Relaxed point defects in Mg5Al2Se4Te4 (I-4m2)

Each is one defect in a periodic cell, named by the atoms that it adds and removes. Nearby atoms may have rearranged, and its site needn't be the most stable one. Unless it was free, the lattice is the bulk crystal's, which may come from another functional.

Al in place of one Se atom (Al9Mg20Se15Te16, charge -1), loosely relaxed in r2SCAN+rVV10:
60
Lattice="-8.7434 8.7434 0 8.7434 8.7434 0 0 8.7434 -11.7354" pbc="T T T"
Mg -4.386 13.176 -11.719
Al 4.364 17.504 -11.503
Al -4.596 17.746 -11.37
Al -7.298 17.337 -11.317
Se -2.284 17.531 -10.474
Se 2.282 17.496 -10.371
Se 6.477 17.482 -10.41
Te 2.131 12.937 -10.189
Te -2.088 13.107 -10.23
Te -2.087 21.854 -10.242
Te 2.083 22.017 -10.189
Mg 2.544 10.215 -8.923
Mg -2.44 15.579 -8.863
Mg -2.322 10.711 -8.758
Mg 2.398 15.444 -8.82
Mg 6.374 15.502 -8.782
Mg -6.526 15.905 -8.788
Mg -2.395 19.428 -8.8
Mg 2.413 19.531 -8.795
Te 0.109 11.009 -7.389
Te -0.017 15.207 -7.402
Te -0.048 6.396 -7.266
Se -4.435 15.433 -7.252
Te 0.005 19.763 -7.34
Se -4.337 10.828 -7.179
Se 4.377 10.844 -7.171
Se 4.376 15.384 -7.19
Al -4.357 17.49 -6.08
Al 4.397 17.476 -6.062
Mg 0.006 8.743 -5.891
Mg 0.021 17.464 -5.885
Al 0.029 13.1 -5.727
Al -0.036 4.332 -5.604
Se -2.077 13.076 -4.631
Se 2.115 13.12 -4.575
Se -6.664 13.094 -4.528
Te -2.26 8.712 -4.363
Te 2.29 8.733 -4.378
Se 6.636 13.066 -4.445
Te -2.264 17.461 -4.381
Te 2.296 17.475 -4.385
Mg 2.007 11.148 -2.958
Mg -1.893 11.154 -2.972
Mg -2.035 15.026 -2.991
Mg 1.975 6.333 -2.922
Mg -6.691 11.123 -2.911
Mg 6.774 11.078 -2.858
Mg 2.051 15.071 -2.926
Mg -2.006 6.319 -2.84
Te -4.27 10.954 -1.593
Te 4.364 6.686 -1.462
Te -4.378 6.721 -1.412
Te 4.368 10.854 -1.436
Se -0.033 15.126 -1.398
Se 0.06 2.233 -1.261
Se 0.031 6.422 -1.268
Se 0.058 11.007 -1.309
Al 0.021 13.086 -0.163
Al 0.048 4.346 -0.119
Mg 4.371 4.384 -0.009

Al in place of one Se atom (Al9Mg20Se15Te16, charge -3), loosely relaxed in r2SCAN+rVV10:
60
Lattice="-8.7434 8.7434 0 8.7434 8.7434 0 0 8.7434 -11.7354" pbc="T T T"
Al 4.359 17.489 -11.537
Al -4.817 17.487 -10.875
Al -7.302 17.485 -10.754
Se -2.325 17.489 -10.381
Se 2.266 17.488 -10.426
Se 6.472 17.49 -10.445
Te -2.11 13.147 -10.255
Te -2.112 21.831 -10.253
Te 2.093 13.147 -10.226
Te 2.091 21.827 -10.225
Mg 2.568 10.415 -8.908
Mg -6.172 15.818 -8.904
Mg -2.278 10.735 -8.813
Mg 2.404 15.513 -8.819
Mg 6.469 15.501 -8.814
Mg -2.445 15.566 -8.78
Mg -2.448 19.412 -8.78
Mg 2.401 19.462 -8.819
Te 0.109 6.387 -7.384
Te 0.108 11.101 -7.384
Te 0.005 15.234 -7.359
Te 0.002 19.741 -7.358
Se -4.32 10.818 -7.238
Se 4.427 15.417 -7.239
Se 4.427 10.874 -7.042
Se -4.313 15.36 -7.041
Al 4.434 17.489 -6.074
Mg 0.092 8.744 -6.035
Al -4.313 17.489 -6.025
Mg 0.028 17.488 -5.849
Al -0.012 4.366 -5.677
Al -0.012 13.122 -5.677
Se -2.113 13.129 -4.578
Se 6.631 13.103 -4.578
Te -2.181 8.747 -4.464
Se -6.659 13.1 -4.544
Se 2.084 13.132 -4.544
Te 2.286 8.743 -4.382
Te 2.33 17.489 -4.395
Te -2.222 17.489 -4.301
Mg -2.03 6.327 -2.955
Mg -2.031 11.164 -2.952
Mg 1.973 6.341 -2.949
Mg 1.974 11.147 -2.949
Mg -6.662 11.153 -2.882
Mg 6.76 11.189 -2.917
Mg -1.983 15.044 -2.918
Mg 2.082 15.08 -2.883
Te -4.322 6.671 -1.507
Te 4.368 6.654 -1.476
Te -4.323 10.819 -1.505
Te 4.368 10.837 -1.474
Se -0.009 6.504 -1.357
Se -0.009 10.985 -1.357
Se 0.008 2.38 -1.339
Se 0.008 15.108 -1.342
Al 0.027 4.451 -0.162
Al 0.026 13.038 -0.161
Mg -4.406 4.445 -0.043
Mg -4.405 13.048 -0.045

Al in place of one Se atom (Al9Mg20Se15Te16, charge +2, atomic moments summing to 0.4 μB), relaxed in r2SCAN+rVV10:
60
Lattice="-8.7434 8.7434 0 8.7434 8.7434 0 0 8.7434 -11.7354" pbc="T T T"
Al -4.602 17.312 -11.726
Mg -4.393 21.8 -11.73
Al 4.323 17.494 -11.606
Al -7.052 16.346 -10.927
Se -2.497 17.45 -10.591
Se 2.2 17.545 -10.543
Se 6.439 17.506 -10.517
Te -2.051 13.13 -10.336
Te -2.045 21.889 -10.338
Te 2.205 22.159 -10.164
Te 2.166 13.056 -10.103
Mg -2.416 15.525 -8.95
Mg -2.464 19.431 -9.006
Mg -2.442 10.758 -8.943
Mg 6.346 15.536 -8.902
Mg 2.353 15.597 -8.913
Mg 2.369 19.463 -8.92
Te -0.058 19.798 -7.504
Te -0.018 6.442 -7.391
Mg 2.442 12.033 -7.419
Te -0.062 15.232 -7.423
Se -4.41 10.947 -7.292
Te -0.151 11.069 -7.347
Se 4.357 15.501 -7.293
Mg -6.189 13.989 -7.178
Se 4.601 10.822 -7.1
Se -4.175 15.448 -7.126
Al 4.386 17.577 -6.124
Al -4.299 17.498 -5.966
Mg -0.052 17.533 -5.973
Mg 0.002 8.746 -5.92
Al 8.448 13.106 -5.77
Al -0.286 13.163 -5.72
Se 1.961 13.037 -4.821
Se -6.836 13.149 -4.722
Se 6.493 13.102 -4.504
Te 2.265 17.528 -4.519
Te 2.286 8.745 -4.424
Te -2.278 8.796 -4.42
Se -2.179 13.236 -4.338
Te -2.192 17.541 -4.297
Mg 2.162 15.068 -3.226
Mg -1.825 6.367 -2.997
Mg 2.036 6.366 -2.981
Mg -6.737 11.137 -3.043
Mg 1.999 11.142 -3.015
Mg -1.981 11.146 -2.865
Mg 6.815 11.179 -2.851
Mg -1.893 15.239 -2.78
Te -4.279 6.53 -1.724
Te 4.384 6.617 -1.479
Te -4.444 10.798 -1.52
Te 4.352 10.84 -1.528
Se 0.12 2.285 -1.324
Se 0.113 6.429 -1.324
Se 0.086 11.058 -1.326
Se 0.336 15.204 -1.321
Al 0.112 4.357 -0.155
Al 0.109 13.091 -0.144
Mg 4.41 13.12 -0.07

Al in place of one Se atom (Al9Mg20Se15Te16, charge +4, atomic moments summing to 0.4 μB), relaxed in r2SCAN+rVV10:
60
Lattice="-8.7434 8.7434 0 8.7434 8.7434 0 0 8.7434 -11.7354" pbc="T T T"
Al 0.141 13.087 -11.717
Al 4.277 17.488 -11.682
Al 0.142 21.892 -11.718
Mg -4.344 13.102 -11.636
Mg 4.399 13.131 -11.634
Se 2.214 17.488 -10.57
Se -2.089 17.491 -10.456
Se 6.439 17.49 -10.444
Te -2.027 13.105 -10.244
Te -2.026 21.878 -10.243
Te 2.215 12.951 -10.056
Te 2.216 22.025 -10.058
Mg 2.386 19.43 -8.951
Mg 2.392 15.547 -8.948
Mg -2.307 10.81 -8.763
Mg 6.444 15.428 -8.757
Mg -2.348 15.501 -8.847
Mg -2.348 19.48 -8.847
Te 0.029 15.206 -7.397
Te 0.026 19.77 -7.394
Te 0.064 6.467 -7.324
Se -4.374 10.822 -7.298
Te 0.051 11.019 -7.321
Se 4.376 15.421 -7.296
Mg 2.596 12.189 -7.233
Mg -6.136 14.021 -7.225
Se 4.634 10.8 -7.048
Se -4.109 15.429 -7.049
Al 4.458 17.492 -6.113
Al -4.307 17.486 -5.929
Mg -0.009 17.487 -5.929
Mg 0.082 8.742 -5.826
Al -0.229 13.124 -5.738
Al 8.516 13.112 -5.737
Se -6.77 13.131 -4.686
Se 1.974 13.099 -4.692
Se -2.239 13.112 -4.538
Se 6.504 13.123 -4.54
Te 2.334 17.487 -4.516
Te -2.231 8.744 -4.374
Te 2.336 8.744 -4.312
Te -2.172 17.49 -4.283
Mg -6.663 11.073 -3.111
Mg 2.08 15.156 -3.115
Mg -1.865 6.322 -2.957
Mg 2.043 6.333 -2.951
Mg -1.861 11.167 -2.959
Mg 2.043 11.157 -2.954
Mg 6.77 11.176 -2.973
Mg -1.973 15.059 -2.972
Te -4.338 6.571 -1.533
Te 4.423 6.597 -1.486
Te -4.334 10.92 -1.533
Te 4.421 10.892 -1.486
Se 0.107 2.22 -1.326
Se 0.102 6.296 -1.308
Se 0.103 11.195 -1.308
Se 0.108 15.271 -1.327
Al 7.701 8.745 -0.85
Al -3.726 8.745 -0.313

Al in place of one Se atom (Al9Mg20Se15Te16, charge -2, atomic moments summing to 0.3 μB), loosely relaxed in r2SCAN+rVV10:
60
Lattice="-8.7434 8.7434 0 8.7434 8.7434 0 0 8.7434 -11.7354" pbc="T T T"
Al 4.364 17.487 -11.523
Al -4.731 17.489 -11.148
Al -7.312 17.488 -10.976
Se -2.324 17.49 -10.416
Se 2.274 17.488 -10.401
Se 6.478 17.489 -10.435
Te 2.11 13.038 -10.198
Te -2.088 13.131 -10.244
Te -2.089 21.846 -10.244
Te 2.113 21.938 -10.198
Mg 2.474 10.312 -8.876
Mg -6.268 15.921 -8.876
Mg -2.304 10.725 -8.796
Mg 2.414 15.473 -8.822
Mg 6.441 15.509 -8.796
Mg -2.414 15.56 -8.795
Mg -2.413 19.418 -8.794
Mg 2.413 19.503 -8.822
Te 0.078 6.416 -7.357
Te 0.077 11.074 -7.357
Te 0.011 15.222 -7.36
Te 0.013 19.754 -7.357
Se -4.328 10.826 -7.215
Se 4.417 15.408 -7.216
Se 4.387 10.847 -7.134
Se -4.355 15.386 -7.134
Al -4.33 17.488 -6.054
Al 4.421 17.488 -6.069
Mg 0.046 8.745 -5.956
Mg 0.034 17.488 -5.859
Al -0.001 4.37 -5.669
Al -0.002 13.121 -5.67
Se -2.101 13.111 -4.561
Se 6.643 13.123 -4.56
Se -6.65 13.101 -4.539
Se 2.092 13.132 -4.539
Te -2.22 8.746 -4.407
Te 2.291 8.744 -4.38
Te 2.324 17.488 -4.382
Te -2.241 17.488 -4.343
Mg -1.99 6.332 -2.915
Mg 1.98 6.341 -2.939
Mg -6.675 11.146 -2.889
Mg 1.98 11.147 -2.94
Mg -1.99 11.158 -2.915
Mg 6.753 11.174 -2.929
Mg -1.99 15.058 -2.929
Mg 2.069 15.087 -2.888
Te -4.321 6.66 -1.482
Te 4.369 6.656 -1.467
Te -4.321 10.832 -1.483
Te 4.37 10.831 -1.465
Se 0.004 2.343 -1.342
Se 0.021 6.48 -1.312
Se 0.021 11.009 -1.312
Se 0.004 15.145 -1.343
Al 0.041 4.407 -0.151
Al 0.043 13.081 -0.15
Mg -4.383 4.413 -0.019
Mg -4.384 13.078 -0.017

Al in place of one Te atom (Al9Mg20Se16Te15, charge +5), loosely relaxed in r2SCAN+rVV10:
60
Lattice="-8.7434 8.7434 0 8.7434 8.7434 0 0 8.7434 -11.7354" pbc="T T T"
Mg -4.406 13.37 -11.66
Mg -4.406 21.614 -11.659
Al -4.429 17.491 -11.589
Al 4.274 17.491 -11.207
Se -6.558 17.488 -10.557
Se -2.386 17.487 -10.359
Se 6.451 17.486 -10.404
Te -2.166 12.944 -10.261
Te 2.024 13.184 -10.334
Se 2.131 17.488 -10.342
Te 2.025 21.794 -10.337
Te -2.164 22.029 -10.259
Mg 2.355 10.721 -8.988
Mg -6.391 15.51 -8.987
Mg -2.38 15.371 -8.935
Mg -2.384 19.602 -8.934
Mg -2.419 10.66 -8.682
Mg 2.393 15.48 -8.745
Mg 6.327 15.568 -8.682
Mg 2.394 19.496 -8.746
Te 0.088 6.463 -7.368
Te 0.088 11.021 -7.373
Te -0.063 15.146 -7.385
Te -0.064 19.83 -7.389
Se 4.317 10.938 -7.282
Se -4.425 15.286 -7.286
Se -4.399 10.854 -7.115
Se 4.345 15.374 -7.116
Al -3.971 17.483 -6.906
Mg 0.325 17.489 -6.145
Mg -0.263 8.743 -6.042
Al 4.366 17.485 -6.044
Al -0.019 4.402 -5.685
Al -0.017 13.082 -5.687
Se -2.167 13.041 -4.681
Se 6.573 13.186 -4.682
Te -2.298 17.484 -4.665
Se -6.651 13.132 -4.569
Se 2.094 13.095 -4.57
Te 2.281 17.486 -4.366
Te -2.291 8.741 -4.339
Mg 6.897 11.341 -3.054
Mg -1.853 14.892 -3.057
Mg -2.038 6.336 -2.973
Mg -6.815 11.105 -2.976
Mg -2.035 11.147 -2.974
Mg 1.927 15.123 -2.978
Al 4.747 8.748 -2.843
Mg 1.695 5.861 -2.622
Mg 1.702 11.624 -2.621
Te -4.42 6.693 -1.573
Te -4.419 10.804 -1.572
Te 4.248 6.708 -1.483
Te 4.259 10.787 -1.484
Se -0.057 15.237 -1.352
Se -0.054 2.245 -1.348
Se -0.203 6.489 -1.191
Se -0.198 10.995 -1.193
Al -0.118 4.324 -0.19
Al -0.118 13.159 -0.192

Al in place of one Te atom (Al9Mg20Se16Te15, charge -1), relaxed in r2SCAN+rVV10:
60
Lattice="-8.7434 8.7434 0 8.7434 8.7434 0 0 8.7434 -11.7354" pbc="T T T"
Al 4.356 17.352 -11.604
Mg -4.333 21.759 -11.576
Al -4.394 17.42 -11.547
Se -2.264 17.468 -10.509
Se 6.446 17.5 -10.464
Te -2.263 13.013 -10.371
Se -6.468 17.442 -10.401
Se 2.287 17.453 -10.438
Te 2.115 21.858 -10.283
Te 2.031 13.049 -10.234
Te -2.022 21.942 -10.12
Mg -2.47 15.479 -8.918
Mg -2.395 10.697 -8.801
Mg 2.424 10.676 -8.762
Mg 2.439 15.47 -8.831
Mg -2.331 19.431 -8.848
Mg 2.424 19.451 -8.831
Mg -6.309 15.497 -8.734
Mg 6.489 15.624 -8.69
Te -0.039 15.239 -7.51
Te 0.051 19.839 -7.37
Se 4.461 10.878 -7.267
Te -0.007 10.994 -7.332
Se -4.363 10.848 -7.19
Se 4.418 15.427 -7.195
Se -4.312 15.452 -7.189
Te 0.14 6.715 -7.084
Al 4.414 17.508 -6.054
Al 4.342 8.827 -5.98
Mg 0.094 17.498 -5.965
Al -0.041 13.19 -5.789
Al 0.044 4.435 -5.635
Mg 0.311 9.057 -5.334
Se 2.045 13.288 -4.671
Se -2.094 13.129 -4.586
Se 6.663 13.124 -4.559
Se -6.639 13.099 -4.484
Te -2.112 17.446 -4.439
Te 2.316 17.523 -4.399
Te -2.275 8.767 -4.347
Al 2.693 8.768 -4.006
Mg 1.505 11.198 -3.319
Mg 6.729 11.073 -3.017
Mg 1.93 15.153 -2.955
Mg -1.957 6.352 -2.928
Mg 1.953 6.412 -2.908
Mg -6.836 11.134 -2.897
Mg -2.069 11.172 -2.923
Mg -1.954 15.095 -2.95
Te 4.1 10.495 -1.867
Te -4.397 6.572 -1.519
Te 4.426 6.458 -1.426
Te -4.436 10.802 -1.436
Se -0.094 2.206 -1.319
Se -0.033 6.393 -1.255
Se -0.094 11.129 -1.302
Se -0.005 15.28 -1.3
Mg 4.227 12.866 -0.273
Al -0.07 4.293 -0.194
Al -0.028 13.196 -0.172

Al in place of one Te atom (Al9Mg20Se16Te15, charge -3), loosely relaxed in r2SCAN+rVV10:
60
Lattice="-8.7434 8.7434 0 8.7434 8.7434 0 0 8.7434 -11.7354" pbc="T T T"
Mg -4.358 13.117 -11.706
Mg 4.386 13.109 -11.706
Al -4.393 17.487 -11.573
Al 4.368 17.486 -11.585
Se -2.269 17.488 -10.516
Se -6.472 17.486 -10.431
Se 2.288 17.486 -10.409
Se 6.448 17.487 -10.409
Te -2.074 13.121 -10.22
Te 2.083 13.1 -10.233
Te -2.072 21.854 -10.221
Te 2.082 21.872 -10.233
Mg -2.378 10.717 -8.781
Mg 2.399 15.512 -8.795
Mg 6.37 15.515 -8.78
Mg -2.416 15.559 -8.843
Mg -2.417 19.417 -8.843
Mg 2.398 19.46 -8.795
Mg 2.343 10.704 -8.747
Mg -6.398 15.525 -8.747
Te -0.02 15.281 -7.384
Te -0.019 19.69 -7.383
Te -0.043 6.474 -7.291
Se 4.379 10.853 -7.291
Te -0.047 11.016 -7.293
Se -4.362 15.378 -7.29
Se -4.365 10.829 -7.19
Se 4.38 15.403 -7.192
Al 3.723 8.744 -6.201
Al 4.476 17.487 -6.027
Al -0.042 4.313 -5.725
Al -0.042 13.174 -5.724
Mg -0.008 17.485 -5.732
Mg 0.63 8.745 -5.599
Se -6.696 12.965 -4.615
Se 2.048 13.266 -4.616
Te -2.099 8.745 -4.474
Se 6.652 13.067 -4.518
Se -2.092 13.164 -4.519
Te -2.294 17.486 -4.383
Te 2.352 17.488 -4.378
Al 2.674 8.745 -3.988
Mg 1.824 6.391 -3.237
Mg 1.817 11.097 -3.239
Mg -1.926 6.376 -2.988
Mg -1.928 11.113 -2.989
Mg 6.761 11.039 -2.915
Mg -6.814 11.097 -2.917
Mg 1.931 15.134 -2.918
Mg -1.981 15.191 -2.914
Te -4.36 6.643 -1.513
Te 4.339 6.611 -1.456
Te -4.361 10.842 -1.515
Te 4.337 10.873 -1.458
Se -0.004 2.23 -1.265
Se 0.02 6.383 -1.341
Se 0.018 11.103 -1.34
Se -0.002 15.258 -1.265
Al -0.004 4.341 -0.191
Al -0.003 13.146 -0.192

Al in place of one Te atom (Al9Mg20Se16Te15, charge +4, atomic moments summing to 0.4 μB), relaxed in r2SCAN+rVV10:
60
Lattice="-8.7434 8.7434 0 8.7434 8.7434 0 0 8.7434 -11.7354" pbc="T T T"
Al -4.405 17.488 -11.574
Al 4.33 17.488 -11.327
Se -6.525 17.488 -10.521
Se -2.337 17.485 -10.405
Se 2.199 17.488 -10.392
Se 6.476 17.485 -10.416
Te -2.19 12.969 -10.275
Te 2.03 13.16 -10.301
Te 2.029 21.815 -10.3
Te -2.188 21.999 -10.274
Mg 2.385 10.714 -8.939
Mg -2.39 15.405 -8.928
Mg -6.361 15.518 -8.939
Mg -2.389 19.565 -8.929
Mg 2.398 15.501 -8.767
Mg 2.4 19.474 -8.766
Mg -2.407 10.665 -8.71
Mg 6.338 15.562 -8.709
Te 0.084 11.017 -7.351
Te -0.051 15.151 -7.392
Te -0.051 19.824 -7.394
Te 0.086 6.468 -7.348
Se 4.348 10.914 -7.241
Se -4.397 15.317 -7.242
Se -4.389 10.85 -7.132
Se 4.354 15.38 -7.134
Al -3.946 17.487 -6.674
Mg 0.197 17.488 -6.085
Al 4.361 17.486 -6.055
Mg -0.231 8.744 -5.996
Al -0.012 4.387 -5.674
Al -0.012 13.098 -5.675
Se -6.641 13.129 -4.563
Se -2.144 13.074 -4.638
Se 2.102 13.101 -4.563
Se 6.6 13.155 -4.637
Te -2.295 17.487 -4.532
Te 2.259 17.486 -4.391
Te -2.301 8.743 -4.333
Al 4.095 8.748 -3.306
Mg -2.025 6.329 -2.958
Mg -6.799 11.101 -2.967
Mg -2.024 11.157 -2.958
Mg 6.849 11.264 -3.011
Mg -1.897 14.965 -3.013
Mg 1.941 15.128 -2.967
Mg 1.762 5.889 -2.616
Mg 1.766 11.596 -2.616
Te 4.306 6.751 -1.557
Te 4.31 10.741 -1.553
Te -4.409 6.674 -1.547
Te -4.409 10.816 -1.545
Se -0.036 2.258 -1.34
Se -0.039 15.228 -1.341
Se -0.166 6.487 -1.198
Se -0.163 10.999 -1.2
Al -0.105 4.33 -0.175
Al -0.104 13.155 -0.176
Mg -4.442 4.5 -0.002
Mg -4.44 12.992 -0.002

Al in place of one Te atom (Al9Mg20Se16Te15, charge -2, atomic moments summing to 0.3 μB), relaxed in r2SCAN+rVV10:
60
Lattice="-8.7434 8.7434 0 8.7434 8.7434 0 0 8.7434 -11.7354" pbc="T T T"
Mg -4.337 21.842 -11.675
Al -4.38 17.469 -11.559
Al 4.366 17.465 -11.605
Se -2.253 17.486 -10.51
Se -6.458 17.476 -10.415
Se 2.285 17.482 -10.437
Se 6.444 17.491 -10.429
Te 2.089 21.883 -10.254
Te -2.133 13.07 -10.244
Te 2.078 13.082 -10.242
Te -2.052 21.9 -10.183
Mg -2.419 15.529 -8.874
Mg -2.376 19.432 -8.851
Mg -2.388 10.692 -8.775
Mg 2.402 10.704 -8.765
Mg 2.417 15.503 -8.831
Mg 2.403 19.465 -8.829
Mg -6.347 15.514 -8.75
Mg 6.42 15.559 -8.74
Te -0.013 15.259 -7.433
Te 0.011 19.769 -7.384
Se 4.426 10.854 -7.269
Te -0.012 11.006 -7.326
Se -4.326 15.417 -7.251
Te 0.04 6.588 -7.212
Se -4.381 10.828 -7.189
Se 4.384 15.405 -7.199
Al 4.406 17.485 -6.051
Al 4.161 8.774 -6.018
Mg 0.032 17.5 -5.859
Al 0.007 4.377 -5.685
Al -0.022 13.171 -5.746
Mg 0.334 8.899 -5.487
Se -6.665 12.999 -4.556
Se -2.089 13.147 -4.57
Se 2.057 13.241 -4.626
Se 6.665 13.101 -4.54
Te -2.251 8.755 -4.401
Te -2.223 17.485 -4.415
Te 2.315 17.482 -4.378
Al 2.532 8.664 -4.117
Mg 1.716 11.07 -3.277
Mg 1.879 6.352 -3.059
Mg -1.94 6.361 -2.953
Mg -1.982 11.149 -2.963
Mg -6.819 11.1 -2.898
Mg 6.731 11.082 -2.938
Mg -1.988 15.14 -2.947
Mg 1.942 15.109 -2.922
Te 4.268 10.785 -1.582
Te -4.37 6.625 -1.503
Te 4.37 6.579 -1.466
Te -4.384 10.836 -1.481
Se -0.046 2.207 -1.286
Se -0.014 6.37 -1.285
Se -0.025 11.118 -1.332
Se -0.017 15.27 -1.301
Al -0.033 4.301 -0.178
Al -0.015 13.173 -0.195
Mg 4.351 13.034 -0.057

Al in place of one Mg atom (Al17Mg39Se32Te32, charge +1), relaxed in r2SCAN+rVV10:
120
Lattice="8.7434 8.7434 -11.7354 8.7434 8.7434 11.7354 8.7434 -8.7434 -11.7354" pbc="T T T"
Te 17.488 2.175 -19.062
Al 17.487 4.374 -17.368
Se 15.389 4.355 -16.288
Se 19.586 4.355 -16.288
Te 15.315 0.001 -16.147
Mg 15.514 6.348 -14.667
Mg 19.46 6.348 -14.667
Mg 15.535 2.427 -14.624
Mg 19.44 2.428 -14.624
Te 13.12 -2.079 -13.235
Te 13.121 2.079 -13.235
Te 13.114 6.647 -13.234
Te 21.861 6.646 -13.234
Se 17.487 2.271 -13.005
Se 17.487 6.46 -13.047
Al 17.487 4.381 -11.907
Mg 13.115 4.37 -11.737
Al 13.124 8.743 -11.564
Al 21.851 8.742 -11.563
Al 13.116 -0.001 -11.529
Se 11.015 8.743 -10.465
Se 23.961 8.741 -10.464
Se 11.017 -0.001 -10.422
Se 15.207 -0.001 -10.419
Se 15.204 8.743 -10.424
Se 19.771 8.743 -10.424
Te 10.824 -4.377 -10.241
Te 10.824 4.377 -10.24
Te 15.39 4.371 -10.239
Te 19.584 4.371 -10.239
Mg 11.151 -1.972 -8.797
Mg 15.088 -1.97 -8.792
Mg 11.151 1.97 -8.797
Mg 15.088 1.969 -8.792
Mg 11.172 6.79 -8.847
Mg 15.092 6.771 -8.803
Mg 19.883 6.771 -8.803
Mg 23.804 6.788 -8.846
Mg 11.172 10.698 -8.847
Mg 15.093 10.716 -8.804
Mg 19.883 10.717 -8.805
Mg 23.804 10.696 -8.848
Te 17.487 2.284 -7.356
Te 17.487 6.467 -7.351
Te 17.488 11.02 -7.353
Te 8.743 -2.319 -7.349
Te 8.743 2.316 -7.349
Te 8.744 6.568 -7.327
Se 13.113 -2.097 -7.173
Se 13.113 2.096 -7.173
Se 13.098 6.644 -7.182
Se 21.876 6.644 -7.182
Se 13.099 10.843 -7.183
Se 21.877 10.843 -7.184
Al 13.117 -0.001 -6.063
Al 13.117 8.744 -6.104
Al 21.858 8.744 -6.104
Mg 8.743 -0.001 -5.874
Al 8.744 8.743 -5.871
Mg 17.487 8.744 -5.862
Al 17.486 4.37 -5.674
Al 17.487 13.116 -5.674
Al 8.743 4.368 -5.634
Se 6.644 4.387 -4.556
Se 10.842 4.387 -4.554
Se 15.39 4.373 -4.564
Se 19.583 4.373 -4.563
Se 15.391 13.113 -4.564
Se 19.583 13.113 -4.563
Te 6.467 -0.001 -4.386
Te 11.02 0 -4.386
Te 15.203 0 -4.382
Te 10.916 8.745 -4.412
Te 15.168 8.744 -4.391
Te 19.806 8.744 -4.392
Mg 6.77 2.395 -2.934
Mg 10.717 2.395 -2.932
Mg 15.517 2.399 -2.945
Mg 19.456 2.399 -2.945
Mg 6.787 6.316 -2.893
Mg 10.694 6.317 -2.892
Mg 15.514 6.337 -2.941
Mg 19.456 6.338 -2.941
Mg 15.516 11.15 -2.94
Mg 19.458 11.149 -2.94
Mg 15.518 15.087 -2.945
Mg 19.456 15.088 -2.945
Te 4.371 2.096 -1.499
Te 13.117 2.095 -1.498
Te 13.107 6.664 -1.501
Te 13.11 10.822 -1.499
Se 8.743 2.283 -1.313
Se 17.487 2.278 -1.318
Se 8.74 6.472 -1.274
Se 17.485 6.469 -1.315
Se 17.487 11.016 -1.314
Se 17.487 15.207 -1.317
Al 8.742 4.363 -0.175
Al 17.486 4.37 -0.209
Al 17.487 13.116 -0.208
Mg 4.371 4.372 -0.002
Mg 13.115 4.372 -0.002
Mg 13.115 13.114 0
Al 13.113 8.742 0.206
Se 11.022 8.743 1.316
Se 15.212 8.741 1.313
Te 6.647 4.373 1.495
Te 10.838 4.373 1.493
Te 15.406 4.365 1.494
Te 15.406 13.119 1.496
Mg 11.142 6.773 2.943
Mg 15.079 6.77 2.938
Mg 11.142 10.712 2.944
Mg 15.079 10.712 2.938
Te 8.743 6.458 4.379
Se 13.116 6.645 4.562
Se 13.117 10.838 4.562
Al 13.113 8.742 5.673
Mg 8.743 8.743 5.866
Te 11.027 8.743 7.352
